Relaxed crystal structures

Rb16MgFe15F48 (Fmmm), relaxed in r2SCAN+U:
{"group": "Fmmm", "cell": {"a": 16.592, "b": 16.722, "c": 16.723}, "sites": [["Rb", "32p", 0.1231, 0.1249, 0.375], ["Rb", "32p", 0.1242, 0.1245, 0.1246], ["Mg", "4a", 0, 0, 0], ["Fe", "4b", 0, 0, 0.5], ["Fe", "8c", 0, 0.25, 0.25], ["Fe", "8d", 0.25, 0, 0.25], ["Fe", "8e", 0.25, 0.25, 0], ["Fe", "8f", 0.25, 0.25, 0.25], ["Fe", "8g", 0.2491, 0, 0], ["Fe", "8h", 0, 0.2478, 0], ["Fe", "8i", 0, 0, 0.2478], ["F", "8g", 0.1217, 0, 0], ["F", "8g", 0.3776, 0, 0], ["F", "8h", 0, 0.1206, 0], ["F", "8h", 0, 0.3734, 0], ["F", "8i", 0, 0, 0.12], ["F", "8i", 0, 0, 0.3741], ["F", "16j", 0.25, 0.25, 0.125], ["F", "16k", 0.25, 0.1287, 0.25], ["F", "16l", 0.1209, 0.25, 0.25], ["F", "16m", 0, 0.1255, 0.249], ["F", "16m", 0, 0.2487, 0.1203], ["F", "16n", 0.1222, 0, 0.2486], ["F", "16n", 0.2494, 0, 0.3702], ["F", "16o", 0.1292, 0.2489, 0], ["F", "16o", 0.2494, 0.3802, 0]]}

Rb16Fe15PtF48 (Fmmm), relaxed in r2SCAN+U:
{"group": "Fmmm", "cell": {"a": 16.636, "b": 16.75, "c": 16.882}, "sites": [["Rb", "32p", 0.126, 0.1262, 0.3744], ["Rb", "32p", 0.127, 0.1259, 0.1262], ["Fe", "4a", 0, 0, 0], ["Fe", "8c", 0, 0.25, 0.25], ["Fe", "8d", 0.25, 0, 0.25], ["Fe", "8e", 0.25, 0.25, 0], ["Fe", "8f", 0.25, 0.25, 0.25], ["Fe", "8g", 0.2469, 0, 0], ["Fe", "8h", 0, 0.2462, 0], ["Fe", "8i", 0, 0, 0.2469], ["Pt", "4b", 0, 0, 0.5], ["F", "8g", 0.1271, 0, 0], ["F", "8g", 0.3664, 0, 0], ["F", "8h", 0, 0.1186, 0], ["F", "8h", 0, 0.3712, 0], ["F", "8i", 0, 0, 0.1284], ["F", "8i", 0, 0, 0.3651], ["F", "16j", 0.25, 0.25, 0.1242], ["F", "16k", 0.25, 0.1249, 0.25], ["F", "16l", 0.1283, 0.25, 0.25], ["F", "16m", 0, 0.1285, 0.2491], ["F", "16m", 0, 0.248, 0.1254], ["F", "16n", 0.1277, 0, 0.2492], ["F", "16n", 0.2492, 0, 0.1242], ["F", "16o", 0.1208, 0.2477, 0], ["F", "16o", 0.2497, 0.1293, 0]]}

Rb16MnFe15F48 (Fmmm), relaxed in r2SCAN+U:
{"group": "Fmmm", "cell": {"a": 16.603, "b": 16.641, "c": 16.929}, "sites": [["Rb", "32p", 0.1251, 0.1248, 0.3749], ["Rb", "32p", 0.125, 0.1261, 0.125], ["Mn", "4a", 0, 0, 0], ["Fe", "4b", 0, 0, 0.5], ["Fe", "8c", 0, 0.25, 0.25], ["Fe", "8d", 0.25, 0, 0.25], ["Fe", "8e", 0.25, 0.25, 0], ["Fe", "8f", 0.25, 0.25, 0.25], ["Fe", "8g", 0.2502, 0, 0], ["Fe", "8h", 0, 0.2514, 0], ["Fe", "8i", 0, 0, 0.2501], ["F", "8g", 0.1293, 0, 0], ["F", "8g", 0.3707, 0, 0], ["F", "8h", 0, 0.1251, 0], ["F", "8h", 0, 0.3799, 0], ["F", "8i", 0, 0, 0.125], ["F", "8i", 0, 0, 0.3749], ["F", "16j", 0.25, 0.25, 0.1251], ["F", "16k", 0.25, 0.1207, 0.25], ["F", "16l", 0.1293, 0.25, 0.25], ["F", "16m", 0, 0.1292, 0.2497], ["F", "16m", 0, 0.2487, 0.3746], ["F", "16n", 0.1207, 0, 0.2497], ["F", "16n", 0.2497, 0, 0.125], ["F", "16o", 0.1211, 0.2517, 0], ["F", "16o", 0.2494, 0.1292, 0]]}

Rb16MnFe15F48 (Fmmm), relaxed in HSE06:
{"group": "Fmmm", "cell": {"a": 16.695, "b": 16.869, "c": 16.911}, "sites": [["Rb", "32p", 0.125, 0.125, 0.1261], ["Rb", "32p", 0.1251, 0.1251, 0.3752], ["Mn", "4a", 0, 0, 0], ["Fe", "4b", 0, 0, 0.5], ["Fe", "8c", 0, 0.25, 0.25], ["Fe", "8d", 0.25, 0, 0.25], ["Fe", "8e", 0.25, 0.25, 0], ["Fe", "8f", 0.25, 0.25, 0.25], ["Fe", "8g", 0.2501, 0, 0], ["Fe", "8h", 0, 0.2501, 0], ["Fe", "8i", 0, 0, 0.2511], ["F", "8g", 0.13, 0, 0], ["F", "8g", 0.3696, 0, 0], ["F", "8h", 0, 0.1248, 0], ["F", "8h", 0, 0.3748, 0], ["F", "8i", 0, 0, 0.1245], ["F", "8i", 0, 0, 0.3812], ["F", "16j", 0.25, 0.25, 0.1251], ["F", "16k", 0.25, 0.1195, 0.25], ["F", "16l", 0.1303, 0.25, 0.25], ["F", "16m", 0, 0.1254, 0.2514], ["F", "16m", 0, 0.2496, 0.1305], ["F", "16n", 0.1203, 0, 0.2518], ["F", "16n", 0.2493, 0, 0.1248], ["F", "16o", 0.1197, 0.2496, 0], ["F", "16o", 0.2498, 0.1306, 0]]}

Rb16Fe15PdF48 (Fmmm), relaxed in r2SCAN+U:
{"group": "Fmmm", "cell": {"a": 16.617, "b": 16.662, "c": 16.942}, "sites": [["Rb", "32p", 0.1244, 0.1257, 0.3755], ["Rb", "32p", 0.1254, 0.125, 0.1253], ["Fe", "4a", 0, 0, 0], ["Fe", "8c", 0, 0.25, 0.25], ["Fe", "8d", 0.25, 0, 0.25], ["Fe", "8e", 0.25, 0.25, 0], ["Fe", "8f", 0.25, 0.25, 0.25], ["Fe", "8g", 0.2484, 0, 0], ["Fe", "8h", 0, 0.2469, 0], ["Fe", "8i", 0, 0, 0.2484], ["Pd", "4b", 0, 0, 0.5], ["F", "8g", 0.1287, 0, 0], ["F", "8g", 0.3679, 0, 0], ["F", "8h", 0, 0.1197, 0], ["F", "8h", 0, 0.371, 0], ["F", "8i", 0, 0, 0.1247], ["F", "8i", 0, 0, 0.3715], ["F", "16j", 0.25, 0.25, 0.1251], ["F", "16k", 0.25, 0.1206, 0.25], ["F", "16l", 0.1294, 0.25, 0.25], ["F", "16m", 0, 0.1293, 0.2499], ["F", "16m", 0, 0.2481, 0.1254], ["F", "16n", 0.1207, 0, 0.2496], ["F", "16n", 0.25, 0, 0.1249], ["F", "16o", 0.1212, 0.2475, 0], ["F", "16o", 0.2496, 0.3708, 0]]}

Rb16Fe15VF48 (Fmmm), relaxed in r2SCAN+U:
{"group": "Fmmm", "cell": {"a": 16.624, "b": 16.755, "c": 16.757}, "sites": [["Rb", "32p", 0.1233, 0.1251, 0.1252], ["Rb", "32p", 0.1243, 0.1246, 0.3753], ["Fe", "4a", 0, 0, 0], ["Fe", "8c", 0, 0.25, 0.25], ["Fe", "8d", 0.25, 0, 0.25], ["Fe", "8e", 0.25, 0.25, 0], ["Fe", "8f", 0.25, 0.25, 0.25], ["Fe", "8g", 0.2489, 0, 0], ["Fe", "8h", 0, 0.2503, 0], ["Fe", "8i", 0, 0, 0.2502], ["V", "4b", 0, 0, 0.5], ["F", "8g", 0.1219, 0, 0], ["F", "8g", 0.3743, 0, 0], ["F", "8h", 0, 0.1259, 0], ["F", "8h", 0, 0.3753, 0], ["F", "8i", 0, 0, 0.1252], ["F", "8i", 0, 0, 0.3757], ["F", "16j", 0.25, 0.25, 0.125], ["F", "16k", 0.25, 0.1289, 0.25], ["F", "16l", 0.1209, 0.25, 0.25], ["F", "16m", 0, 0.1256, 0.2504], ["F", "16m", 0, 0.2495, 0.3796], ["F", "16n", 0.1223, 0, 0.2505], ["F", "16n", 0.249, 0, 0.1301], ["F", "16o", 0.1294, 0.2506, 0], ["F", "16o", 0.2486, 0.1198, 0]]}

Rb16NiFe15F48 (Fmmm), relaxed in r2SCAN+U:
{"group": "Fmmm", "cell": {"a": 16.598, "b": 16.642, "c": 16.807}, "sites": [["Rb", "32p", 0.1252, 0.1234, 0.1234], ["Rb", "32p", 0.1247, 0.1244, 0.3757], ["Ni", "4a", 0, 0, 0], ["Fe", "4b", 0, 0, 0.5], ["Fe", "8c", 0, 0.25, 0.25], ["Fe", "8d", 0.25, 0, 0.25], ["Fe", "8e", 0.25, 0.25, 0], ["Fe", "8f", 0.25, 0.25, 0.25], ["Fe", "8g", 0.2497, 0, 0], ["Fe", "8h", 0, 0.2484, 0], ["Fe", "8i", 0, 0, 0.2484], ["F", "8g", 0.1217, 0, 0], ["F", "8g", 0.3787, 0, 0], ["F", "8h", 0, 0.1218, 0], ["F", "8h", 0, 0.3735, 0], ["F", "8i", 0, 0, 0.1217], ["F", "8i", 0, 0, 0.3734], ["F", "16j", 0.25, 0.25, 0.1251], ["F", "16k", 0.25, 0.1208, 0.25], ["F", "16l", 0.1285, 0.25, 0.25], ["F", "16m", 0, 0.1301, 0.2494], ["F", "16m", 0, 0.2489, 0.121], ["F", "16n", 0.1203, 0, 0.2487], ["F", "16n", 0.2492, 0, 0.3748], ["F", "16o", 0.1289, 0.249, 0], ["F", "16o", 0.2492, 0.379, 0]]}

Rb16CoFe15F48 (Fmmm), relaxed in r2SCAN+U:
{"group": "Fmmm", "cell": {"a": 16.578, "b": 16.613, "c": 16.898}, "sites": [["Rb", "32p", 0.1246, 0.1255, 0.1243], ["Rb", "32p", 0.1251, 0.1247, 0.3749], ["Co", "4a", 0, 0, 0], ["Fe", "4b", 0, 0, 0.5], ["Fe", "8c", 0, 0.25, 0.25], ["Fe", "8d", 0.25, 0, 0.25], ["Fe", "8e", 0.25, 0.25, 0], ["Fe", "8f", 0.25, 0.25, 0.25], ["Fe", "8g", 0.249, 0, 0], ["Fe", "8h", 0, 0.2501, 0], ["Fe", "8i", 0, 0, 0.249], ["F", "8g", 0.1272, 0, 0], ["F", "8g", 0.3702, 0, 0], ["F", "8h", 0, 0.1221, 0], ["F", "8h", 0, 0.3796, 0], ["F", "8i", 0, 0, 0.1216], ["F", "8i", 0, 0, 0.3744], ["F", "16j", 0.25, 0.25, 0.125], ["F", "16k", 0.25, 0.1206, 0.25], ["F", "16l", 0.1292, 0.25, 0.25], ["F", "16m", 0, 0.129, 0.2491], ["F", "16m", 0, 0.2492, 0.3748], ["F", "16n", 0.1205, 0, 0.2488], ["F", "16n", 0.2495, 0, 0.1249], ["F", "16o", 0.121, 0.251, 0], ["F", "16o", 0.2493, 0.1291, 0]]}
